Relaxed surfaces of ScB4 (P4/mbm)

Miller indices refer to the conventional cell with roughly a = 6.9 Å, c = 3.9 Å. A slab's termination, or an adsorbate's site, needn't be the most stable one. Unless it was free, the lattice is the bulk crystal's, which may come from another functional.

A (221) slab (80 B and 20 Sc atoms), relaxed in r2SCAN+rVV10:
100
Lattice="9.7949 0 0 4.8974 9.2078 0 0 0 25.2681" pbc="T T F"
B 4.876 5.79 8.024
B 9.816 5.79 8.024
B 7.347 9.103 8.09
B 5.88 4.539 8.172
B 8.813 4.539 8.172
Sc 7.346 6.569 8.212
B 7.346 0.387 8.429
B 4.296 4.338 8.463
B 10.396 4.338 8.463
B 5.783 8.846 8.536
B 8.91 8.846 8.536
B 4.827 7.305 8.602
B 9.865 7.305 8.603
Sc 5.649 2.183 8.776
Sc 9.044 2.183 8.776
B 7.346 4.088 8.794
B 10.796 8.774 8.756
B 13.691 8.774 8.756
Sc 12.244 5.954 9.059
B 3.288 3.56 9.529
B 11.404 3.56 9.529
B 5.94 7.815 9.992
B 8.753 7.814 9.992
B 0.046 0.009 10.086
B 4.852 0.009 10.086
Sc 2.449 1.144 10.236
B 4.206 7.67 10.217
B 10.487 7.67 10.217
B 7.346 3.212 10.302
B 4.223 2.872 10.746
B 10.469 2.872 10.746
Sc 5.569 5.327 10.66
Sc 9.124 5.327 10.66
B 7.346 7.285 10.768
B 4.909 1.295 11.032
B 9.783 1.295 11.032
B 5.973 2.68 11.095
B 8.719 2.68 11.095
Sc 7.346 0.294 11.156
B 11.393 6.928 11.442
B 13.094 6.928 11.441
Sc 2.449 4.359 12.053
B 1.046 1.949 12.222
B 3.852 1.949 12.222
B 4.907 3.313 12.254
B 9.785 3.313 12.254
B 7.346 6.513 12.271
B 5.591 1.744 12.576
B 9.101 1.744 12.576
Sc 5.586 8.602 12.634
Sc 9.106 8.602 12.634
B 4.203 6.253 12.693
B 10.489 6.253 12.692
B 2.449 1.483 12.997
B 4.887 4.684 13.014
B 9.805 4.684 13.014
B 5.943 6.047 13.047
B 8.749 6.047 13.047
Sc 7.346 3.637 13.216
B 6.496 1.068 13.827
B 8.196 1.068 13.827
Sc 12.244 7.702 14.112
B 3.822 5.316 14.173
B 10.871 5.316 14.173
B 4.885 6.701 14.236
B 9.807 6.701 14.236
B 2.449 0.711 14.5
B 5.572 5.124 14.523
B 9.121 5.124 14.523
Sc 4.226 2.669 14.608
Sc 10.466 2.669 14.608
B 12.244 4.784 14.966
Sc 7.346 6.852 15.033
B 5.589 0.326 15.051
B 9.103 0.326 15.051
B 4.943 7.988 15.182
B 9.749 7.987 15.182
B 1.042 0.182 15.276
B 3.855 0.182 15.276
B 6.507 4.436 15.74
B 8.185 4.436 15.74
Sc 7.346 2.042 16.209
B 2.449 3.908 16.474
Sc 4.146 5.813 16.492
Sc 10.546 5.813 16.492
B 10.796 8.43 16.512
B 13.691 8.43 16.512
B 4.968 0.691 16.666
B 9.724 0.691 16.665
B 5.782 8.357 16.732
B 8.91 8.357 16.732
B 5.499 3.658 16.805
B 9.194 3.658 16.805
B 12.244 7.609 16.839
Sc 2.449 1.427 17.056
B 3.915 3.457 17.096
B 10.777 3.457 17.096
B 4.919 2.206 17.244
B 9.773 2.206 17.244
B 7.346 8.101 17.178

A (201) slab (64 B and 16 Sc atoms), relaxed in r2SCAN+rVV10:
80
Lattice="6.926 0 0 0 10.4292 0 0 0 24.865" pbc="T T F"
B 1.281 4.308 7.522
B 2.182 9.523 7.522
Sc 1.378 1.511 7.91
B 6.925 5.188 7.928
Sc 2.085 6.726 7.91
B 3.464 10.402 7.928
B 2.835 4.287 8.04
B 0.628 9.502 8.04
B 6.853 3.58 8.201
B 3.536 8.794 8.201
B 3.616 1.258 8.895
B 3.326 2.951 8.891
B 6.773 6.472 8.895
B 0.137 8.165 8.891
B 6.427 2.517 9.394
B 3.962 7.732 9.394
Sc 4.752 5.026 9.508
Sc 5.637 10.241 9.508
B 4.792 2.266 9.628
B 5.597 7.48 9.628
B 2.335 1.885 10.041
B 1.128 7.099 10.041
B 0.68 1.711 10.325
Sc 1.268 4.389 10.315
B 2.783 6.925 10.325
Sc 2.195 9.604 10.315
B 3.556 2.934 10.603
B 6.833 8.148 10.603
B 3.79 1.227 10.707
B 6.599 6.442 10.707
B 0.275 0.599 11.513
B 3.188 5.814 11.513
B 3.483 4.107 11.658
B 6.906 9.322 11.658
B 4.064 0.164 11.973
B 6.325 5.378 11.973
Sc 5.712 2.713 12.092
Sc 4.677 7.928 12.092
B 4.69 5.179 12.23
B 5.699 10.393 12.23
B 2.236 4.796 12.635
B 1.227 10.01 12.635
Sc 2.249 2.047 12.773
Sc 1.214 7.261 12.773
B 0.601 4.596 12.891
B 2.862 9.811 12.891
B 0.02 0.653 13.207
B 3.443 5.867 13.207
B 3.738 4.161 13.352
B 6.651 9.375 13.352
B 0.327 3.533 14.158
B 3.136 8.748 14.158
B 0.093 1.826 14.262
B 3.37 7.041 14.262
Sc 4.731 0.37 14.55
B 4.143 3.049 14.54
Sc 5.658 5.585 14.55
B 6.246 8.264 14.54
B 5.798 2.875 14.824
B 4.591 8.09 14.824
B 1.329 2.494 15.237
B 2.134 7.709 15.237
Sc 2.174 4.948 15.357
Sc 1.289 10.163 15.357
B 2.964 2.243 15.471
B 0.499 7.457 15.471
B 6.789 1.809 15.974
B 0.153 3.502 15.97
B 3.6 7.024 15.974
B 3.31 8.717 15.97
B 3.39 1.18 16.664
B 0.073 6.395 16.664
B 6.298 0.473 16.825
B 4.091 5.688 16.825
B 0.001 4.787 16.937
B 3.462 10.001 16.937
Sc 4.841 3.249 16.955
Sc 5.548 8.463 16.955
B 4.744 0.451 17.342
B 5.645 5.666 17.342

A (211) slab (80 B and 20 Sc atoms), relaxed in r2SCAN+rVV10 with the first 34 atoms held:
100
Lattice="7.9479 0 0 -3.8248 9.7025 0 0 0 26.8999" pbc="T T F"
B -1.535 8.818 11.429
B -0.079 3.079 11.94
B 0.719 1.578 12.174
B 5.597 0.877 12.309
B 4.244 6.186 12.3
B 2.597 6.657 12.407
Sc 5.206 3.601 12.462
B 2.939 4.976 12.458
B 7.02 1.675 12.648
B -1.245 7.766 12.689
Sc 4.145 8.788 12.804
Sc 0.276 5.488 12.99
B 1.226 2.898 13.146
B -2.281 6.509 13.105
Sc 3.04 0.972 13.332
B 1.483 9.299 13.336
B 1.824 7.618 13.387
B 2.649 3.696 13.485
B 0.178 8.09 13.494
B -0.421 2.995 13.62
B 0.377 1.494 13.854
B -1.991 5.458 14.365
B -1.193 3.957 14.6
B 3.685 3.256 14.734
B 2.331 8.565 14.726
B 0.685 9.036 14.832
Sc 3.294 5.98 14.887
B 1.026 7.355 14.883
B 0.667 0.443 15.114
B 5.108 4.054 15.073
Sc 6.058 1.464 15.229
Sc -1.636 7.867 15.415
B 3.754 8.889 15.53
B -0.686 5.277 15.572
B 0.035 1.259 7.5
B 6.469 1.796 7.547
B 6.766 0.224 7.722
B 5.274 6.097 7.808
B -1.148 6.576 7.887
Sc -2.863 8.517 7.908
B 1.501 1.661 8.067
B 2.567 2.775 8.157
Sc -0.118 3.959 8.162
Sc 4.349 0.655 8.43
B 5.619 2.887 8.371
B 5.179 4.574 8.429
B 1.225 7.807 8.374
B -0.397 7.968 8.46
B 0.393 6.358 8.645
B 3.977 3.316 8.651
Sc 2.971 6.048 8.73
B 2.588 8.626 8.689
B 1.859 0.693 9.477
B -1.146 8.848 9.674
B 6.136 3.774 9.852
B 3.664 8.23 9.949
B 4.876 2.582 10.002
B 4.506 4.265 9.985
Sc 7.071 1.228 10.156
B 0.678 5.42 10.155
B -2.813 8.986 10.237
Sc -1.876 6.363 10.387
B -0.361 4.134 10.647
B 3.156 0.48 10.691
Sc 2.155 3.197 10.717
B 3.404 6.933 10.946
B 4.596 1.276 11.01
B 3.75 5.231 10.976
Sc 1.097 8.292 10.989
B 2.076 5.726 11.057
B 1.512 0.64 11.168
Sc 1.143 3.317 15.665
B 3.737 0.307 15.823
B 3.358 1.985 15.817
B 0.77 6.05 15.905
B 2.084 0.788 15.98
B 5.595 5.388 16.015
B 6.4 3.869 16.273
B 4.065 7.867 16.91
B 4.846 6.372 16.983
B 4.263 1.219 17.163
B 1.838 5.612 17.172
Sc 1.442 8.297 17.275
B -0.82 9.656 17.341
B 2.636 1.653 17.47
B 6.746 2.802 17.51
Sc 3.918 3.947 17.554
B 3.241 6.433 17.587
Sc 0.289 0.646 17.799
B 5.725 1.514 17.894
Sc -0.789 5.61 17.982
B -0.925 8.122 17.986
B 1.432 4.296 18.091
B -2.483 7.555 18.082
B 0.23 3.196 18.208
B 1.773 2.74 18.302
B 4.618 6.113 18.66
B 3.809 7.675 18.74
B 6.047 0.43 18.999
B 2.94 8.855 19.347

A (111) slab (64 B and 16 Sc atoms), relaxed in r2SCAN+rVV10 with the first 30 atoms held:
80
Lattice="7.9479 0 0 1.9124 7.7144 0 0 0 26.6719" pbc="T T F"
B 7.579 2.821 11.073
Sc 5.206 0.964 11.166
B 2.649 0.031 11.596
B 5.597 6.421 11.596
Sc 3.04 5.487 12.027
B 8.615 3.631 12.12
B 3.737 2.924 12.213
B 8.667 6.781 12.213
B 2.939 1.425 12.462
B 7.02 6.367 12.462
B 2.09 2.98 12.693
B 8.325 5.169 12.693
Sc 0.276 1.093 13.122
Sc 6.058 3.862 13.122
B 4.244 1.976 13.55
B 7.869 7.501 13.55
B 3.395 3.531 13.781
B 9.174 6.303 13.781
B 2.597 2.032 14.03
B 7.527 5.889 14.03
B 5.667 1.324 14.123
Sc 5.206 7.182 14.216
B 3.685 4.925 14.647
B 2.649 6.249 14.647
Sc 1.128 3.991 15.077
B 6.703 2.135 15.17
B 1.824 1.427 15.263
B 6.754 5.285 15.263
B 5.108 4.871 15.512
B 2.939 7.643 15.512
B 1.524 1.057 7.79
B 1.732 2.654 7.765
B 7.923 4.9 7.765
B 6.323 5.082 7.79
B 3.015 1.559 7.918
B 7.169 6.408 7.918
Sc 7.231 2.548 8.356
B 1.238 4.078 8.356
B 5.497 0.126 8.663
B 4.463 1.448 8.663
Sc 4.994 7.016 8.913
B 0.647 0.404 8.979
B 5.478 4.388 8.979
B 6.976 0.106 9.439
B 4.8 2.888 9.439
B 2.373 4.966 9.39
B 3.918 4.429 9.676
B 2.223 6.595 9.676
Sc 2.176 2.569 10.165
Sc 7.948 5.351 10.165
B 7.906 1.266 10.453
B 6.148 3.512 10.453
B 1.236 0.073 10.662
B 5.298 5.039 10.662
B 4.532 3.53 10.99
B 9.447 7.407 10.99
B 8.126 1.463 15.77
B 6.393 3.678 15.77
Sc 4.149 2.45 16.084
Sc 8.306 7.295 16.084
B 2.366 0.484 16.567
B 5.969 6.037 16.567
B 1.491 2.057 16.818
B 7.285 4.809 16.818
B 0.733 0.514 17.166
B 5.606 4.445 17.166
Sc 3.239 5.643 17.24
B 5.706 7.573 17.221
B 1.815 3.438 17.746
B 8.704 4.791 17.746
Sc 7.01 2.375 17.85
B 4.9 0.724 18.297
B 3.291 3.37 18.515
B 4.848 3.863 18.478
B 8.993 6.24 18.515
B 1.898 7.633 18.478
B 4.528 2.291 18.728
B 8.243 7.701 18.728
Sc 2.443 1.157 18.793
Sc 6.641 5.951 18.793

A (211) slab (80 B and 20 Sc atoms), relaxed in r2SCAN+rVV10:
100
Lattice="7.9479 0 0 -3.8248 9.7025 0 0 0 26.5148" pbc="T T F"
B 1.837 0.66 7.448
B -1.201 8.731 7.637
B 6.111 3.698 7.905
B 4.577 4.178 7.875
B 4.922 2.607 8.052
B -2.897 8.997 8.053
Sc 7.125 1.266 8.177
B 3.456 8.515 8.17
B -0.374 4.135 8.475
B 0.609 5.364 8.484
Sc -1.89 6.347 8.46
B 3.161 0.415 8.552
Sc 2.431 2.952 8.586
B 3.721 5.275 8.689
B 3.329 6.993 8.797
B 4.533 1.284 8.981
B 2.086 5.766 8.955
Sc 1.088 8.353 8.976
B 1.517 0.531 9.142
B -1.561 8.763 9.364
B -0.034 3.095 9.817
B 0.748 1.566 10.09
B 4.244 6.159 10.156
B 5.585 0.891 10.262
B 2.961 4.964 10.297
B 2.614 6.646 10.332
Sc 5.155 3.628 10.51
B 7.029 1.693 10.588
B -1.243 7.722 10.633
Sc 4.153 8.776 10.817
B 1.25 2.898 11.05
B -2.305 6.477 11.031
Sc 0.238 5.577 11.08
Sc 3.036 0.961 11.317
B 2.693 3.68 11.345
B 1.844 7.598 11.336
B 1.492 9.301 11.29
B 0.18 8.088 11.438
B -0.398 3.044 11.505
B 0.383 1.519 11.778
B -2.023 5.456 12.312
B -1.176 3.969 12.517
B 3.691 3.252 12.648
B 2.337 8.557 12.672
Sc 3.334 5.977 12.812
B 1.042 7.352 12.835
B 0.689 9.034 12.779
B 0.657 0.459 13.047
B 5.118 4.038 13.015
Sc 6.062 1.47 13.162
Sc -1.641 7.861 13.353
B -0.697 5.293 13.5
B 3.765 8.872 13.468
B 3.732 0.298 13.736
B 3.38 1.979 13.68
Sc 1.088 3.354 13.703
B 2.085 0.774 13.843
B 0.731 6.08 13.867
B 5.598 5.363 13.998
B -1.503 3.876 14.203
B 4.039 7.812 14.737
B 4.819 6.288 15.009
B 4.242 1.243 15.077
B 2.929 0.03 15.225
B 2.577 1.733 15.179
B 1.728 5.651 15.17
Sc 1.386 8.37 15.198
Sc 4.183 3.754 15.435
B 6.726 2.854 15.484
B 3.171 6.433 15.465
Sc 0.268 0.556 15.698
B 5.664 1.609 15.882
B -2.608 7.638 15.927
Sc -0.733 5.704 16.005
B 1.807 2.686 16.183
B 1.461 4.367 16.218
B -1.163 8.44 16.253
B 0.178 3.173 16.359
B 3.673 7.765 16.425
B 4.455 6.236 16.698
B 5.982 0.569 17.151
B 2.905 8.801 17.373
Sc 3.334 0.978 17.539
B -0.111 8.047 17.534
B 2.335 3.566 17.56
B 1.093 2.339 17.718
B 0.7 4.057 17.826
Sc 1.991 6.379 17.929
B 3.813 3.967 18.03
B 4.796 5.197 18.039
B 1.261 8.917 17.963
Sc 6.312 2.985 18.055
B 0.965 0.817 18.344
Sc -2.703 8.066 18.338
B 7.319 0.335 18.461
B -0.5 6.725 18.462
B -0.156 5.154 18.64
B -1.69 5.633 18.61
B 5.622 0.601 18.878
B 2.585 8.672 19.067

A (100) slab (64 B and 16 Sc atoms), relaxed in r2SCAN+rVV10:
80
Lattice="6.926 0 0 0 7.7973 0 0 0 28.7521" pbc="T T F"
B 6.486 3.083 7.644
B 6.486 4.715 7.644
B 5.507 1.751 7.938
B 5.507 6.046 7.938
B 4.162 0.87 8.144
B 4.162 6.927 8.144
B 0.05 1.952 8.706
B 0.05 5.845 8.706
Sc 1.588 3.899 8.856
Sc 2.083 0 9.049
B 3.69 1.771 9.586
B 3.69 6.026 9.586
Sc 5.744 0 9.829
Sc 5.689 3.899 9.916
B 0.583 1.916 10.307
B 0.583 5.882 10.307
B 2.204 1.942 10.651
B 3.464 3.101 10.702
B 3.464 4.697 10.702
B 2.204 5.855 10.651
B 3.42 0.788 11.008
B 3.42 7.01 11.008
B 4.672 1.934 11.162
B 4.672 5.864 11.162
B 6.303 1.938 11.526
B 6.303 5.859 11.526
B 3.193 2.042 12.118
Sc 1.247 3.899 12.147
B 3.193 5.755 12.118
Sc 1.234 0 12.212
B 6.653 1.945 13.148
Sc 4.742 3.899 13.097
B 6.653 5.853 13.148
Sc 4.711 0 13.152
B 2.873 2.004 13.775
B 2.873 5.794 13.775
B 1.235 1.964 14.106
B 1.235 5.833 14.106
B 0.015 0.787 14.379
B 6.911 3.111 14.374
B 6.911 4.686 14.374
B 0.015 7.01 14.379
B 5.691 1.935 14.646
B 5.691 5.863 14.646
B 4.053 1.895 14.977
B 4.053 5.902 14.977
B 0.273 1.954 15.604
Sc 2.215 3.899 15.6
B 0.273 5.843 15.604
Sc 2.184 0 15.656
Sc 5.692 3.899 16.54
Sc 5.679 0 16.605
B 3.733 1.857 16.634
B 3.733 5.941 16.634
B 0.623 1.96 17.226
B 0.623 5.837 17.226
B 2.254 1.965 17.59
B 2.254 5.832 17.59
B 3.506 3.111 17.744
B 3.506 4.686 17.744
B 3.462 0.798 18.05
B 4.722 1.956 18.101
B 4.722 5.841 18.101
B 3.462 6.999 18.05
B 6.343 1.983 18.445
B 6.343 5.814 18.445
Sc 1.237 0 18.836
Sc 1.182 3.899 18.923
B 3.236 2.127 19.166
B 3.236 5.67 19.166
Sc 4.843 3.899 19.703
Sc 5.338 0 19.896
B 6.876 1.947 20.046
B 6.876 5.851 20.046
B 2.764 3.028 20.608
B 2.764 4.769 20.608
B 1.419 2.147 20.814
B 1.419 5.65 20.814
B 0.44 0.816 21.108
B 0.44 6.981 21.108

A (101) slab (64 B and 16 Sc atoms), relaxed in r2SCAN+rVV10:
80
Lattice="6.926 0 0 0 7.9479 0 0 0 28.2328" pbc="T T F"
B 2.324 5.957 7.839
B 6.913 2.219 7.916
B 0.836 5.545 8.105
B 3.82 6.569 8.062
B 3.801 4.991 8.234
Sc 4.848 1.058 8.316
B 0.279 3.986 8.313
Sc 1.235 0.159 8.661
B 5.734 3.181 8.842
B 4.063 3.513 8.869
B 1.258 2.668 9.051
B 2.886 2.402 9.396
B 3.541 7.243 9.58
B 6.697 1.887 9.669
Sc 5.742 5.775 9.658
B 0.064 3.51 9.975
B 3.229 0.946 10.14
Sc 2.229 4.864 10.191
B 6.351 0.44 10.456
B 4.724 0.093 10.615
B 2.27 7.547 10.803
B 0.62 7.345 11.073
B 3.755 6.695 11.261
Sc 4.732 2.751 11.389
B 0.044 4.254 11.376
B 3.476 0.369 11.739
Sc 1.268 1.895 11.822
B 0.282 5.897 11.838
B 4.077 5.3 12.117
B 5.713 5.017 12.272
B 1.253 4.57 12.557
B 2.887 4.271 12.711
B 6.682 3.707 12.996
Sc 5.7 7.696 13.04
B 3.463 1.17 13.104
B 0.007 5.359 13.428
B 3.202 2.834 13.499
Sc 2.212 6.859 13.53
B 6.335 2.286 13.813
B 4.699 1.994 13.985
B 2.227 1.533 14.248
B 0.591 1.241 14.419
B 3.724 0.693 14.734
Sc 4.714 4.615 14.703
B 6.919 6.116 14.805
B 3.463 2.357 15.129
Sc 1.226 3.779 15.193
B 0.244 7.767 15.236
B 4.039 7.204 15.522
B 5.673 6.904 15.676
B 1.213 6.457 15.961
B 2.849 6.174 16.116
Sc 5.658 1.631 16.411
B 6.644 5.577 16.395
B 3.45 3.157 16.494
Sc 2.194 0.776 16.843
B 6.882 7.221 16.857
B 3.171 4.78 16.971
B 6.306 4.129 17.16
B 4.656 3.927 17.43
B 2.202 3.433 17.618
B 0.575 3.087 17.776
Sc 4.697 6.611 18.042
B 3.697 2.581 18.092
B 6.862 0.017 18.257
B 0.229 1.64 18.564
Sc 1.184 5.7 18.575
B 3.385 4.232 18.653
B 4.04 1.125 18.837
B 5.668 0.859 19.181
B 2.863 0.014 19.364
B 1.192 0.346 19.391
Sc 5.691 3.368 19.572
Sc 2.078 2.468 19.916
B 6.647 7.489 19.92
B 3.125 6.484 19.999
B 6.09 5.93 20.128
B 3.106 4.905 20.171
B 0.013 1.308 20.317
B 4.602 5.517 20.394
